Relaxed structures from a DFT study of MoCl5 adsorbed on TiN(111), with a full layer of O in the places of the next N

They can include metastable forms and reference structures, such as a clean host or a free molecule. Learned potentials proposed many of the starting structures, and made any amorphous part.

A slab (Cl5MoN36O24Ti48, net moment 2 μB), relaxed in r2SCAN+rVV10 with the first 48 atoms held:
114
Lattice="10.3475 0 0 -5.1737 8.9612 0 0 0 30" pbc="T T F"
O 1.725 0 5
O 6.898 0 5
O -0.862 1.494 5
O 4.311 1.494 5
O 1.725 2.987 5
O 6.898 2.987 5
O -0.862 4.481 5
O 4.311 4.481 5
O -3.449 5.974 5
O 1.725 5.974 5
O -0.862 7.468 5
O 4.311 7.468 5
Ti 3.449 0 5.95
Ti 8.623 0 5.95
Ti 0.862 1.494 5.95
Ti 6.036 1.494 5.95
Ti -1.725 2.987 5.95
Ti 3.449 2.987 5.95
Ti 0.862 4.481 5.95
Ti 6.036 4.481 5.95
Ti -1.725 5.974 5.95
Ti 3.449 5.974 5.95
Ti -4.311 7.468 5.95
Ti 0.862 7.468 5.95
N 0 0 7.17
N 5.174 0 7.17
N 2.587 1.494 7.17
N 7.761 1.494 7.17
N 0 2.987 7.17
N 5.174 2.987 7.17
N -2.587 4.481 7.17
N 2.587 4.481 7.17
N 0 5.974 7.17
N 5.174 5.974 7.17
N -2.587 7.468 7.17
N 2.587 7.468 7.17
Ti 1.725 0 8.389
Ti 6.898 0 8.389
Ti -0.862 1.494 8.389
Ti 4.311 1.494 8.389
Ti 1.725 2.987 8.389
Ti 6.898 2.987 8.389
Ti -0.862 4.481 8.389
Ti 4.311 4.481 8.389
Ti -3.449 5.974 8.389
Ti 1.725 5.974 8.389
Ti -0.862 7.468 8.389
Ti 4.311 7.468 8.389
N 8.63 0.002 9.612
N 0.861 1.489 9.614
N 6.038 1.497 9.618
N -1.716 2.976 9.597
N 3.458 3.003 9.597
N 0.864 4.484 9.618
N 6.035 4.488 9.613
N -1.728 5.981 9.613
N 3.456 5.977 9.613
N -4.309 7.469 9.602
N 0.848 7.469 9.596
N -1.729 8.958 9.614
Ti 2.611 1.535 10.771
Ti 7.787 1.492 10.829
Ti -0.006 2.968 10.827
Ti 5.167 3.016 10.832
Ti -2.564 4.447 10.774
Ti 2.616 4.49 10.829
Ti -0.015 5.997 10.832
Ti 2.546 7.471 10.769
Ti -0.014 8.944 10.825
Ti 5.203 6.024 10.877
Ti -2.637 7.474 10.874
Ti -5.143 8.92 10.869
N 1.759 0.056 12.004
N -3.418 5.928 12.007
N 4.245 7.469 11.998
N -0.86 1.494 12.058
N 4.312 1.507 12.057
N 1.736 2.991 12.058
N 6.908 2.986 12.061
N -0.859 4.473 12.062
N 4.313 4.486 12.063
N 1.717 5.981 12.06
N -0.859 7.471 12.059
N 1.718 8.958 12.058
Ti 3.409 0.003 13.211
Ti 0.882 1.437 13.218
Ti 6.049 4.553 13.22
Ti -1.77 5.992 13.21
Ti 3.497 6.02 13.224
Ti 3.5 8.925 13.218
Ti 6.051 1.51 13.359
Ti -1.724 3.013 13.363
Ti 3.444 2.983 13.374
Ti 0.86 4.492 13.365
Ti 0.886 7.483 13.367
O 5.187 0.01 14.21
O 2.589 1.498 14.23
O 7.76 1.495 14.214
O 0.004 2.99 14.213
O 5.173 2.981 14.219
O -2.584 4.479 14.222
O 2.578 4.477 14.218
O 0.009 5.975 14.218
O 2.59 7.471 14.233
O 5.174 6.021 14.345
O 5.2 8.891 14.294
O -2.61 7.479 14.354
Ti -4.266 7.471 15.082
Cl 6.754 5.661 16.863
Cl -4.225 8.71 17.088
Cl -0.891 8.452 17.296
Mo -2.474 7.176 18.231
Cl -1.105 5.584 19.095
Cl -3.335 7.927 20.152

A slab (Cl5MoN36O24Ti48, net moment 2.1 μB), relaxed in r2SCAN+rVV10 with the first 48 atoms held:
114
Lattice="10.3475 0 0 -5.1737 8.9612 0 0 0 30" pbc="T T F"
O 1.725 0 5
O 6.898 0 5
O -0.862 1.494 5
O 4.311 1.494 5
O 1.725 2.987 5
O 6.898 2.987 5
O -0.862 4.481 5
O 4.311 4.481 5
O -3.449 5.974 5
O 1.725 5.974 5
O -0.862 7.468 5
O 4.311 7.468 5
Ti 3.449 0 5.95
Ti 8.623 0 5.95
Ti 0.862 1.494 5.95
Ti 6.036 1.494 5.95
Ti -1.725 2.987 5.95
Ti 3.449 2.987 5.95
Ti 0.862 4.481 5.95
Ti 6.036 4.481 5.95
Ti -1.725 5.974 5.95
Ti 3.449 5.974 5.95
Ti -4.311 7.468 5.95
Ti 0.862 7.468 5.95
N 0 0 7.17
N 5.174 0 7.17
N 2.587 1.494 7.17
N 7.761 1.494 7.17
N 0 2.987 7.17
N 5.174 2.987 7.17
N -2.587 4.481 7.17
N 2.587 4.481 7.17
N 0 5.974 7.17
N 5.174 5.974 7.17
N -2.587 7.468 7.17
N 2.587 7.468 7.17
Ti 1.725 0 8.389
Ti 6.898 0 8.389
Ti -0.862 1.494 8.389
Ti 4.311 1.494 8.389
Ti 1.725 2.987 8.389
Ti 6.898 2.987 8.389
Ti -0.862 4.481 8.389
Ti 4.311 4.481 8.389
Ti -3.449 5.974 8.389
Ti 1.725 5.974 8.389
Ti -0.862 7.468 8.389
Ti 4.311 7.468 8.389
N 8.629 0.001 9.612
N 0.862 1.487 9.614
N 6.037 1.496 9.618
N -1.716 2.975 9.598
N 3.459 3.003 9.597
N 0.863 4.484 9.618
N 6.036 4.489 9.613
N -1.727 5.981 9.612
N 3.455 5.978 9.613
N -4.311 7.47 9.602
N 0.846 7.469 9.599
N -1.729 8.957 9.614
Ti 2.611 1.535 10.768
Ti 7.785 1.491 10.833
Ti -0.003 2.964 10.823
Ti 5.17 3.019 10.826
Ti -2.563 4.447 10.77
Ti 2.614 4.491 10.829
Ti -0.016 5.994 10.834
Ti 2.545 7.471 10.772
Ti -0.017 8.948 10.828
Ti 5.201 6.024 10.875
Ti -2.637 7.473 10.872
Ti -5.145 8.92 10.871
N 1.76 0.058 12.001
N -3.412 5.922 12
N 4.248 7.472 12
N -0.86 1.494 12.059
N 4.311 1.506 12.055
N 1.734 2.994 12.054
N 6.907 2.984 12.058
N -0.86 4.474 12.061
N 4.315 4.487 12.06
N 1.718 5.982 12.061
N -0.864 7.47 12.064
N 1.717 8.959 12.062
Ti 0.882 1.444 13.214
Ti 6.055 4.545 13.215
Ti -1.788 6.016 13.237
Ti 3.495 6.024 13.22
Ti -1.785 8.941 13.231
Ti 3.5 8.927 13.223
Ti 6.051 1.503 13.368
Ti -1.718 3.017 13.353
Ti 3.449 2.983 13.361
Ti 0.864 4.5 13.368
Ti 0.886 7.486 13.359
O 5.177 0.012 14.214
O 2.59 1.504 14.221
O 7.758 1.499 14.214
O 0.006 2.994 14.213
O 5.174 2.982 14.216
O -2.587 4.479 14.223
O 2.582 4.476 14.215
O 0.003 5.971 14.215
O 2.589 7.469 14.229
O 5.212 6.034 14.312
O -2.632 7.473 14.327
O -5.136 8.911 14.313
Ti 6.008 7.472 15.137
Cl 2.018 0.238 16.887
Cl -3.152 5.758 16.892
Cl 4.524 7.474 17.016
Mo -3.632 7.481 18.36
Cl -1.638 7.484 19.429
Cl 5.353 7.496 20.147

A slab (Cl5MoN36O24Ti48, net moment 2 μB), relaxed in r2SCAN+rVV10 with the first 48 atoms held:
114
Lattice="10.3475 0 0 -5.1737 8.9612 0 0 0 30" pbc="T T F"
O 1.725 0 5
O 6.898 0 5
O -0.862 1.494 5
O 4.311 1.494 5
O 1.725 2.987 5
O 6.898 2.987 5
O -0.862 4.481 5
O 4.311 4.481 5
O -3.449 5.974 5
O 1.725 5.974 5
O -0.862 7.468 5
O 4.311 7.468 5
Ti 3.449 0 5.95
Ti 8.623 0 5.95
Ti 0.862 1.494 5.95
Ti 6.036 1.494 5.95
Ti -1.725 2.987 5.95
Ti 3.449 2.987 5.95
Ti 0.862 4.481 5.95
Ti 6.036 4.481 5.95
Ti -1.725 5.974 5.95
Ti 3.449 5.974 5.95
Ti -4.311 7.468 5.95
Ti 0.862 7.468 5.95
N 0 0 7.17
N 5.174 0 7.17
N 2.587 1.494 7.17
N 7.761 1.494 7.17
N 0 2.987 7.17
N 5.174 2.987 7.17
N -2.587 4.481 7.17
N 2.587 4.481 7.17
N 0 5.974 7.17
N 5.174 5.974 7.17
N -2.587 7.468 7.17
N 2.587 7.468 7.17
Ti 1.725 0 8.389
Ti 6.898 0 8.389
Ti -0.862 1.494 8.389
Ti 4.311 1.494 8.389
Ti 1.725 2.987 8.389
Ti 6.898 2.987 8.389
Ti -0.862 4.481 8.389
Ti 4.311 4.481 8.389
Ti -3.449 5.974 8.389
Ti 1.725 5.974 8.389
Ti -0.862 7.468 8.389
Ti 4.311 7.468 8.389
N 8.631 0.015 9.596
N 0.861 1.501 9.613
N 6.037 1.496 9.618
N -1.718 2.99 9.613
N 3.447 2.994 9.613
N 0.863 4.483 9.602
N 6.022 4.482 9.597
N -1.717 5.976 9.613
N 3.445 5.97 9.614
N -4.309 7.47 9.618
N 0.861 7.462 9.615
N -1.717 8.95 9.597
Ti -0.008 0.028 10.826
Ti 2.609 1.462 10.772
Ti 7.789 1.499 10.826
Ti 5.161 3.01 10.831
Ti 7.722 4.484 10.772
Ti 5.161 5.958 10.824
Ti -2.561 7.469 10.832
Ti 2.61 7.507 10.771
Ti -0.008 8.942 10.826
Ti 0.028 3.036 10.877
Ti 2.537 4.486 10.873
Ti 0.029 5.934 10.874
N 1.756 2.94 12.007
N -0.919 4.485 12.008
N 1.755 6.027 12.009
N 6.909 0.006 12.055
N -0.861 1.496 12.059
N 4.312 1.487 12.06
N 6.891 2.993 12.058
N 4.314 4.483 12.058
N 6.891 5.972 12.06
N -0.861 7.471 12.06
N 4.312 7.48 12.054
N -3.439 8.96 12.059
Ti 0.883 1.549 13.212
Ti -1.687 3.033 13.212
Ti 3.401 3.008 13.216
Ti -1.683 5.943 13.217
Ti 3.402 5.971 13.211
Ti 0.883 7.427 13.213
Ti 3.451 0.031 13.37
Ti 6.039 1.511 13.364
Ti 6.058 4.497 13.367
Ti -4.299 7.478 13.364
Ti 3.447 8.958 13.372
O 5.174 0.014 14.21
O 2.586 1.498 14.233
O 7.753 1.485 14.216
O 5.183 2.987 14.214
O 7.76 4.476 14.223
O 5.184 5.982 14.214
O -2.592 7.479 14.21
O 2.596 7.473 14.22
O 5.171 8.951 14.215
O 0.011 3.006 14.35
O 2.574 4.485 14.354
O 0.01 5.966 14.355
Ti 0.864 4.487 14.987
Cl -2.138 5.837 17.095
Cl 1.251 7.74 17.092
Cl 0.908 4.381 17.237
Mo -0.376 6.669 18.225
Cl -1.409 8.508 19.026
Cl 0.165 5.715 20.178

A slab (Cl5MoN36O24Ti48, net moment 0.9 μB), relaxed in r2SCAN+rVV10 with the first 48 atoms held:
114
Lattice="10.3475 0 0 -5.1737 8.9612 0 0 0 30" pbc="T T F"
O 1.725 0 5
O 6.898 0 5
O -0.862 1.494 5
O 4.311 1.494 5
O 1.725 2.987 5
O 6.898 2.987 5
O -0.862 4.481 5
O 4.311 4.481 5
O -3.449 5.974 5
O 1.725 5.974 5
O -0.862 7.468 5
O 4.311 7.468 5
Ti 3.449 0 5.95
Ti 8.623 0 5.95
Ti 0.862 1.494 5.95
Ti 6.036 1.494 5.95
Ti -1.725 2.987 5.95
Ti 3.449 2.987 5.95
Ti 0.862 4.481 5.95
Ti 6.036 4.481 5.95
Ti -1.725 5.974 5.95
Ti 3.449 5.974 5.95
Ti -4.311 7.468 5.95
Ti 0.862 7.468 5.95
N 0 0 7.17
N 5.174 0 7.17
N 2.587 1.494 7.17
N 7.761 1.494 7.17
N 0 2.987 7.17
N 5.174 2.987 7.17
N -2.587 4.481 7.17
N 2.587 4.481 7.17
N 0 5.974 7.17
N 5.174 5.974 7.17
N -2.587 7.468 7.17
N 2.587 7.468 7.17
Ti 1.725 0 8.389
Ti 6.898 0 8.389
Ti -0.862 1.494 8.389
Ti 4.311 1.494 8.389
Ti 1.725 2.987 8.389
Ti 6.898 2.987 8.389
Ti -0.862 4.481 8.389
Ti 4.311 4.481 8.389
Ti -3.449 5.974 8.389
Ti 1.725 5.974 8.389
Ti -0.862 7.468 8.389
Ti 4.311 7.468 8.389
N 8.632 0 9.611
N 0.862 1.485 9.612
N 6.037 1.498 9.615
N -1.715 2.974 9.602
N 3.46 3.006 9.601
N 0.865 4.484 9.615
N 6.036 4.491 9.612
N -1.729 5.982 9.611
N 3.458 5.98 9.612
N -4.311 7.469 9.604
N 0.846 7.47 9.602
N -1.732 8.957 9.612
Ti 5.153 -0.001 10.817
Ti 2.61 1.534 10.764
Ti 7.779 1.482 10.822
Ti 0.01 2.969 10.818
Ti 5.18 3.02 10.824
Ti -2.563 4.451 10.764
Ti 2.612 4.502 10.824
Ti -0.018 5.984 10.822
Ti 2.549 7.473 10.764
Ti 5.2 6.02 10.879
Ti -2.632 7.474 10.87
Ti -5.145 8.925 10.87
N 1.763 0.066 11.997
N 4.313 1.505 12.05
N -3.413 5.917 12.001
N 4.245 7.47 12.001
N 6.891 0 12.052
N -0.855 1.49 12.059
N 1.734 2.994 12.05
N 6.906 2.984 12.054
N -0.858 4.474 12.052
N 4.317 4.49 12.063
N 1.718 5.979 12.054
N -0.869 7.472 12.059
Ti 6.043 4.571 13.248
Ti 3.525 6.025 13.248
Ti 0.87 1.406 13.26
Ti -1.722 3.014 13.315
Ti 3.446 2.981 13.323
Ti -1.806 6.031 13.254
Ti 0.885 7.483 13.315
Ti -1.804 8.924 13.259
Ti 3.54 8.919 13.255
Ti 6.049 1.502 13.392
Ti 0.863 4.496 13.392
O 5.18 0.014 14.203
O 2.589 1.497 14.217
O 7.754 1.494 14.205
O 0.009 2.999 14.203
O 5.179 2.975 14.207
O -2.58 4.48 14.211
O 2.574 4.479 14.207
O 0.004 5.968 14.205
O 2.584 7.474 14.212
O 5.179 5.982 14.345
O -2.612 7.476 14.285
O -5.154 8.942 14.286
Ti 6.027 7.45 15.306
Cl -3.158 5.698 16.783
Cl 3.936 7.575 16.795
Cl -3.465 8.926 16.951
Mo 5.737 6.932 18.079
Cl 4.701 5.13 18.984
Cl -3.99 7.98 19.965

A slab (Cl5MoN36O24Ti48, net moment 1.9 μB), relaxed in rev-vdW-DF2 with the first 48 atoms held:
114
Lattice="10.362 0 0 -5.181 8.9737 0 0 0 30.042" pbc="T T F"
O 1.727 0 5.007
O 6.908 0 5.007
O -0.863 1.496 5.007
O 4.317 1.496 5.007
O 1.727 2.991 5.007
O 6.908 2.991 5.007
O -0.863 4.487 5.007
O 4.317 4.487 5.007
O -3.454 5.982 5.007
O 1.727 5.982 5.007
O -0.863 7.479 5.007
O 4.317 7.479 5.007
Ti 3.454 0 5.958
Ti 8.635 0 5.958
Ti 0.863 1.496 5.958
Ti 6.045 1.496 5.958
Ti -1.727 2.991 5.958
Ti 3.454 2.991 5.958
Ti 0.863 4.487 5.958
Ti 6.045 4.487 5.958
Ti -1.727 5.982 5.958
Ti 3.454 5.982 5.958
Ti -4.317 7.479 5.958
Ti 0.863 7.479 5.958
N 0 0 7.18
N 5.181 0 7.18
N 2.591 1.496 7.18
N 7.772 1.496 7.18
N 0 2.991 7.18
N 5.181 2.991 7.18
N -2.591 4.487 7.18
N 2.591 4.487 7.18
N 0 5.982 7.18
N 5.181 5.982 7.18
N -2.591 7.479 7.18
N 2.591 7.479 7.18
Ti 1.727 0 8.401
Ti 6.908 0 8.401
Ti -0.863 1.496 8.401
Ti 4.317 1.496 8.401
Ti 1.727 2.991 8.401
Ti 6.908 2.991 8.401
Ti -0.863 4.487 8.401
Ti 4.317 4.487 8.401
Ti -3.454 5.982 8.401
Ti 1.727 5.982 8.401
Ti -0.863 7.479 8.401
Ti 4.317 7.479 8.401
N 8.642 0.001 9.625
N 0.862 1.491 9.627
N 6.046 1.499 9.63
N -1.719 2.98 9.61
N 3.463 3.008 9.61
N 0.865 4.49 9.631
N 6.043 4.494 9.626
N -1.73 5.989 9.625
N 3.461 5.985 9.626
N -4.316 7.479 9.615
N 0.849 7.479 9.609
N -1.731 8.97 9.626
Ti 2.614 1.536 10.788
Ti 7.795 1.495 10.844
Ti -0.005 2.975 10.841
Ti 5.175 3.017 10.846
Ti -2.568 4.455 10.792
Ti 2.616 4.495 10.845
Ti -0.012 6.003 10.846
Ti 2.551 7.481 10.787
Ti -0.012 8.96 10.84
Ti 5.208 6.029 10.888
Ti -2.637 7.484 10.884
Ti -5.152 8.936 10.879
N 1.759 0.051 12.021
N -3.426 5.941 12.026
N 4.258 7.479 12.017
N -0.861 1.496 12.072
N 4.319 1.508 12.072
N 1.738 2.996 12.073
N 6.917 2.991 12.076
N -0.86 4.481 12.076
N 4.319 4.492 12.078
N 1.721 5.989 12.076
N -0.86 7.481 12.073
N 1.722 8.972 12.073
Ti 3.415 0.005 13.227
Ti 0.885 1.443 13.235
Ti 6.06 4.554 13.237
Ti -1.771 5.999 13.228
Ti 3.498 6.028 13.243
Ti 3.501 8.937 13.236
Ti 6.06 1.51 13.373
Ti -1.725 3.014 13.376
Ti 3.451 2.99 13.387
Ti 0.861 4.499 13.379
Ti 0.885 7.493 13.378
O 5.192 0.008 14.239
O 7.773 1.496 14.243
O 0.004 2.992 14.242
O 5.18 2.986 14.247
O -2.588 4.487 14.248
O 2.583 4.483 14.247
O 0.007 5.985 14.247
O 2.592 1.498 14.255
O 2.596 7.481 14.259
O 5.211 8.905 14.316
O 5.182 6.024 14.377
O -2.609 7.492 14.38
Ti -4.275 7.478 15.11
Cl 6.854 5.666 16.904
Cl -4.341 8.672 17.156
Cl -0.982 8.64 17.329
Mo -2.483 7.258 18.251
Cl -0.995 5.757 19.097
Cl -3.361 7.928 20.2

A slab (Cl5MoN36O24Ti48, net moment 2 μB), relaxed in vdW-DF2 with the first 48 atoms held:
114
Lattice="10.6041 0 0 -5.3021 9.1834 0 0 0 30.744" pbc="T T F"
O 1.768 0 5.124
O 7.069 0 5.124
O -0.883 1.531 5.124
O 4.418 1.531 5.124
O 1.768 3.061 5.124
O 7.069 3.061 5.124
O -0.883 4.592 5.124
O 4.418 4.592 5.124
O -3.535 6.122 5.124
O 1.768 6.122 5.124
O -0.883 7.653 5.124
O 4.418 7.653 5.124
Ti 3.534 0 6.098
Ti 8.837 0 6.098
Ti 0.883 1.531 6.098
Ti 6.186 1.531 6.098
Ti -1.768 3.061 6.098
Ti 3.534 3.061 6.098
Ti 0.883 4.592 6.098
Ti 6.186 4.592 6.098
Ti -1.768 6.122 6.098
Ti 3.534 6.122 6.098
Ti -4.418 7.653 6.098
Ti 0.883 7.653 6.098
N 0 0 7.348
N 5.302 0 7.348
N 2.651 1.531 7.348
N 7.953 1.531 7.348
N 0 3.061 7.348
N 5.302 3.061 7.348
N -2.651 4.592 7.348
N 2.651 4.592 7.348
N 0 6.122 7.348
N 5.302 6.122 7.348
N -2.651 7.653 7.348
N 2.651 7.653 7.348
Ti 1.768 0 8.597
Ti 7.069 0 8.597
Ti -0.883 1.531 8.597
Ti 4.418 1.531 8.597
Ti 1.768 3.061 8.597
Ti 7.069 3.061 8.597
Ti -0.883 4.592 8.597
Ti 4.418 4.592 8.597
Ti -3.535 6.122 8.597
Ti 1.768 6.122 8.597
Ti -0.883 7.653 8.597
Ti 4.418 7.653 8.597
N 8.841 0 9.85
N -1.759 3.05 9.829
N 3.543 3.076 9.828
N -1.769 6.127 9.849
N 3.539 6.125 9.85
N -4.418 7.654 9.833
N 0.869 7.654 9.829
N 0.882 1.527 9.851
N 6.187 1.532 9.858
N 0.884 4.593 9.858
N 6.186 4.597 9.85
N -1.771 9.181 9.851
Ti 2.68 1.586 11.047
Ti -2.621 4.544 11.047
Ti 2.595 7.653 11.047
Ti 7.987 1.537 11.1
Ti -0.018 3.034 11.094
Ti 5.282 3.091 11.093
Ti 2.686 4.59 11.095
Ti -0.012 6.155 11.1
Ti 5.339 6.187 11.149
Ti -2.719 7.656 11.148
Ti -5.265 9.127 11.147
Ti -0.015 9.157 11.092
N 1.802 0.06 12.293
N 4.413 1.546 12.347
N 1.783 3.063 12.348
N 7.082 3.061 12.349
N -3.499 6.067 12.292
N 4.353 7.656 12.292
N -0.881 1.531 12.354
N -0.888 4.58 12.355
N 4.421 4.596 12.352
N 1.76 6.135 12.351
N -0.885 7.654 12.352
N 1.76 9.176 12.352
Ti 0.896 1.473 13.533
Ti 6.198 4.66 13.529
Ti -1.822 6.156 13.536
Ti 3.587 6.167 13.531
Ti -1.824 9.161 13.531
Ti 3.595 9.15 13.535
Ti 6.201 1.539 13.645
Ti 0.887 4.609 13.633
Ti 3.527 3.046 13.792
Ti -1.763 3.094 13.784
Ti 0.914 7.668 13.771
O 5.318 0.004 14.541
O 2.651 4.573 14.548
O 2.657 1.536 14.578
O 7.951 1.551 14.551
O 5.29 3.049 14.553
O -0.007 3.073 14.552
O 7.952 4.589 14.572
O 0.02 6.134 14.559
O 2.649 7.656 14.574
O 5.315 6.146 14.688
O -2.675 7.654 14.694
O -5.287 9.163 14.694
Ti -4.418 7.652 15.373
Cl -1.221 4.617 17.621
Cl 2.332 5.879 17.625
Cl 6.176 7.623 17.605
Cl -0.519 8.298 17.665
Mo 0.2 6.245 18.364
Cl 0.205 6.218 20.645
